Relaxed structures from a DFT study of SiH2F adsorbed on Ir(211)

They can include metastable forms and reference structures, such as a clean host or a free molecule. Learned potentials proposed many of the starting structures, and made any amorphous part.

A slab (FH2Ir72Si), relaxed in rev-vdW-DF2 with the first 36 atoms held:
76
Lattice="10.5678 0 0 -2.1136 10.3543 0 0 0 25" pbc="T T F"
Ir 9.511 0.863 6
Ir 7.397 2.589 6
Ir 5.284 4.314 6
Ir 3.17 6.04 6
Ir 1.057 7.766 6
Ir -1.057 9.492 6
Ir 3.523 0 6.788
Ir 1.409 1.726 6.788
Ir -0.705 3.451 6.788
Ir 7.75 5.177 6.788
Ir 5.636 6.903 6.788
Ir 3.523 8.629 6.788
Ir 5.988 0.863 7.575
Ir 3.875 2.589 7.575
Ir 1.761 4.314 7.575
Ir -0.352 6.04 7.575
Ir 8.102 7.766 7.575
Ir 5.988 9.492 7.575
Ir 0 0 8.363
Ir 8.454 1.726 8.363
Ir 6.341 3.451 8.363
Ir 4.227 5.177 8.363
Ir 2.114 6.903 8.363
Ir 0 8.629 8.363
Ir 2.466 0.863 9.151
Ir 0.352 2.589 9.151
Ir 8.806 4.314 9.151
Ir 6.693 6.04 9.151
Ir 4.579 7.766 9.151
Ir 2.466 9.492 9.151
Ir 7.045 0 9.938
Ir 4.932 1.726 9.938
Ir 2.818 3.451 9.938
Ir 0.705 5.177 9.938
Ir -1.409 6.903 9.938
Ir 7.045 8.629 9.938
Ir 9.496 0.844 10.719
Ir 7.383 2.567 10.716
Ir 5.269 4.295 10.72
Ir 3.156 6.024 10.72
Ir 1.041 7.746 10.717
Ir -1.072 9.473 10.719
Ir 1.39 1.702 11.456
Ir 9.844 3.424 11.457
Ir 7.731 5.15 11.457
Ir 5.614 6.876 11.454
Ir 3.502 8.606 11.454
Ir 1.386 10.327 11.457
Ir 1.769 4.33 12.245
Ir 5.976 0.88 12.282
Ir 3.887 2.59 12.261
Ir -0.341 6.04 12.261
Ir 8.106 7.772 12.254
Ir 5.994 9.5 12.257
Ir 0.004 0.001 13.149
Ir 8.451 1.725 13.144
Ir 6.35 3.462 13.134
Ir 4.221 5.17 13.148
Ir -0.001 8.622 13.148
Ir 2.115 6.907 13.151
Ir 2.452 0.84 13.776
Ir 0.337 2.574 13.778
Ir 8.801 4.3 13.778
Ir 6.684 6.031 13.775
Ir 4.573 7.745 13.774
Ir 2.454 9.471 13.774
Ir 4.906 1.662 14.523
Ir 2.75 3.361 14.53
Ir 0.65 5.107 14.502
Ir 9.099 6.827 14.498
Ir 6.988 8.555 14.503
Ir 4.879 10.264 14.496
Si 3.712 3.541 16.657
F 4.87 2.333 16.858
H 4.479 4.791 16.935
H 2.747 3.261 17.765

A slab (FH2Ir72Si), relaxed in rev-vdW-DF2 with the first 36 atoms held:
76
Lattice="10.5678 0 0 -2.1136 10.3543 0 0 0 25" pbc="T T F"
Ir 9.511 0.863 6
Ir 7.397 2.589 6
Ir 5.284 4.314 6
Ir 3.17 6.04 6
Ir 1.057 7.766 6
Ir -1.057 9.492 6
Ir 3.523 0 6.788
Ir 1.409 1.726 6.788
Ir -0.705 3.451 6.788
Ir 7.75 5.177 6.788
Ir 5.636 6.903 6.788
Ir 3.523 8.629 6.788
Ir 5.988 0.863 7.575
Ir 3.875 2.589 7.575
Ir 1.761 4.314 7.575
Ir -0.352 6.04 7.575
Ir 8.102 7.766 7.575
Ir 5.988 9.492 7.575
Ir 0 0 8.363
Ir 8.454 1.726 8.363
Ir 6.341 3.451 8.363
Ir 4.227 5.177 8.363
Ir 2.114 6.903 8.363
Ir 0 8.629 8.363
Ir 2.466 0.863 9.151
Ir 0.352 2.589 9.151
Ir 8.806 4.314 9.151
Ir 6.693 6.04 9.151
Ir 4.579 7.766 9.151
Ir 2.466 9.492 9.151
Ir 7.045 0 9.938
Ir 4.932 1.726 9.938
Ir 2.818 3.451 9.938
Ir 0.705 5.177 9.938
Ir -1.409 6.903 9.938
Ir 7.045 8.629 9.938
Ir 9.496 0.844 10.72
Ir 7.381 2.57 10.717
Ir 5.271 4.297 10.72
Ir 3.155 6.021 10.72
Ir 1.038 7.747 10.716
Ir -1.072 9.473 10.719
Ir 1.39 1.702 11.456
Ir 9.841 3.423 11.457
Ir 7.731 5.153 11.454
Ir 5.614 6.876 11.454
Ir 3.5 8.605 11.457
Ir 1.386 10.33 11.457
Ir 3.888 2.599 12.245
Ir 5.986 0.875 12.261
Ir 1.76 4.327 12.261
Ir -0.332 6.031 12.282
Ir 8.109 7.772 12.257
Ir 5.994 9.497 12.254
Ir 0 0.004 13.149
Ir 8.448 1.724 13.148
Ir 4.221 5.169 13.149
Ir 2.122 6.914 13.133
Ir 0 8.625 13.144
Ir 6.345 3.454 13.151
Ir 2.454 0.845 13.778
Ir 0.333 2.571 13.776
Ir 8.789 4.299 13.774
Ir 6.674 6.03 13.774
Ir 4.572 7.754 13.775
Ir 2.454 9.483 13.778
Ir 4.873 1.658 14.502
Ir 2.744 3.366 14.53
Ir 0.648 5.14 14.523
Ir 9.081 6.833 14.496
Ir 6.985 8.558 14.502
Ir 4.869 10.28 14.498
Si 2.724 4.343 16.656
F 1.312 5.247 16.848
H 3.798 5.34 16.939
H 2.628 3.346 17.766

A slab (FH2Ir72Si), relaxed in rev-vdW-DF2 with the first 36 atoms held:
76
Lattice="10.5678 0 0 -2.1136 10.3543 0 0 0 25" pbc="T T F"
Ir 9.511 0.863 6
Ir 7.397 2.589 6
Ir 5.284 4.314 6
Ir 3.17 6.04 6
Ir 1.057 7.766 6
Ir -1.057 9.492 6
Ir 3.523 0 6.788
Ir 1.409 1.726 6.788
Ir -0.705 3.451 6.788
Ir 7.75 5.177 6.788
Ir 5.636 6.903 6.788
Ir 3.523 8.629 6.788
Ir 5.988 0.863 7.575
Ir 3.875 2.589 7.575
Ir 1.761 4.314 7.575
Ir -0.352 6.04 7.575
Ir 8.102 7.766 7.575
Ir 5.988 9.492 7.575
Ir 0 0 8.363
Ir 8.454 1.726 8.363
Ir 6.341 3.451 8.363
Ir 4.227 5.177 8.363
Ir 2.114 6.903 8.363
Ir 0 8.629 8.363
Ir 2.466 0.863 9.151
Ir 0.352 2.589 9.151
Ir 8.806 4.314 9.151
Ir 6.693 6.04 9.151
Ir 4.579 7.766 9.151
Ir 2.466 9.492 9.151
Ir 7.045 0 9.938
Ir 4.932 1.726 9.938
Ir 2.818 3.451 9.938
Ir 0.705 5.177 9.938
Ir -1.409 6.903 9.938
Ir 7.045 8.629 9.938
Ir 9.496 0.843 10.72
Ir 7.384 2.569 10.715
Ir 5.27 4.295 10.721
Ir 3.154 6.022 10.718
Ir 1.04 7.748 10.715
Ir -1.073 9.473 10.72
Ir 1.388 1.7 11.459
Ir 9.842 3.424 11.455
Ir 7.73 5.149 11.456
Ir 5.613 6.874 11.456
Ir 3.5 8.604 11.456
Ir 1.387 10.328 11.456
Ir 5.99 0.872 12.259
Ir 3.884 2.596 12.253
Ir 1.767 4.326 12.252
Ir -0.343 6.043 12.259
Ir 8.104 7.771 12.257
Ir 5.994 9.494 12.257
Ir 0.001 0.002 13.149
Ir 8.447 1.723 13.142
Ir 6.348 3.452 13.146
Ir 4.223 5.173 13.145
Ir 2.114 6.91 13.139
Ir -0.002 8.619 13.142
Ir 2.456 0.84 13.781
Ir 0.337 2.576 13.782
Ir 8.801 4.297 13.778
Ir 6.678 6.029 13.776
Ir 4.572 7.75 13.776
Ir 2.451 9.481 13.778
Ir 4.878 1.652 14.503
Ir 2.758 3.374 14.516
Ir 0.644 5.111 14.506
Ir 9.095 6.825 14.498
Ir 6.985 8.555 14.505
Ir 4.868 10.278 14.498
Si 3.625 4.373 16.478
H 5.115 4.41 16.591
F 3.137 5.908 16.711
H 3.044 3.588 17.617

A slab (FH2Ir72Si), relaxed in rev-vdW-DF2 with the first 36 atoms held:
76
Lattice="10.5678 0 0 -2.1136 10.3543 0 0 0 25" pbc="T T F"
Ir 9.511 0.863 6
Ir 7.397 2.589 6
Ir 5.284 4.314 6
Ir 3.17 6.04 6
Ir 1.057 7.766 6
Ir -1.057 9.492 6
Ir 3.523 0 6.788
Ir 1.409 1.726 6.788
Ir -0.705 3.451 6.788
Ir 7.75 5.177 6.788
Ir 5.636 6.903 6.788
Ir 3.523 8.629 6.788
Ir 5.988 0.863 7.575
Ir 3.875 2.589 7.575
Ir 1.761 4.314 7.575
Ir -0.352 6.04 7.575
Ir 8.102 7.766 7.575
Ir 5.988 9.492 7.575
Ir 0 0 8.363
Ir 8.454 1.726 8.363
Ir 6.341 3.451 8.363
Ir 4.227 5.177 8.363
Ir 2.114 6.903 8.363
Ir 0 8.629 8.363
Ir 2.466 0.863 9.151
Ir 0.352 2.589 9.151
Ir 8.806 4.314 9.151
Ir 6.693 6.04 9.151
Ir 4.579 7.766 9.151
Ir 2.466 9.492 9.151
Ir 7.045 0 9.938
Ir 4.932 1.726 9.938
Ir 2.818 3.451 9.938
Ir 0.705 5.177 9.938
Ir -1.409 6.903 9.938
Ir 7.045 8.629 9.938
Ir 9.502 0.855 10.71
Ir 7.388 2.578 10.717
Ir 5.269 4.297 10.717
Ir 3.159 6.027 10.716
Ir 1.047 7.755 10.718
Ir -1.07 9.474 10.717
Ir 1.391 1.699 11.459
Ir 9.84 3.425 11.451
Ir 7.723 5.153 11.458
Ir 5.615 6.875 11.452
Ir 3.497 8.605 11.492
Ir 1.395 10.321 11.471
Ir 3.877 2.59 12.247
Ir 5.98 9.498 12.245
Ir 5.981 0.849 12.253
Ir 1.76 4.326 12.254
Ir -0.35 6.043 12.255
Ir 8.102 7.772 12.252
Ir 4.228 5.168 13.137
Ir 2.088 6.876 13.085
Ir -0.028 8.627 13.114
Ir 10.557 0.003 13.151
Ir 8.442 1.715 13.165
Ir 6.338 3.446 13.158
Ir 2.443 0.866 13.776
Ir 0.333 2.575 13.773
Ir 8.787 4.294 13.773
Ir 6.674 6.034 13.777
Ir 4.592 7.731 13.856
Ir 2.398 9.488 14.01
Ir 4.87 1.722 14.502
Ir 2.75 3.393 14.497
Ir 0.629 5.096 14.51
Ir 9.095 6.82 14.5
Ir 7.023 8.563 14.501
Ir 4.925 10.337 14.502
H 1.647 9.446 15.435
Si 3.2 7.992 15.705
H 2.301 6.938 16.272
F 3.782 8.713 17.035
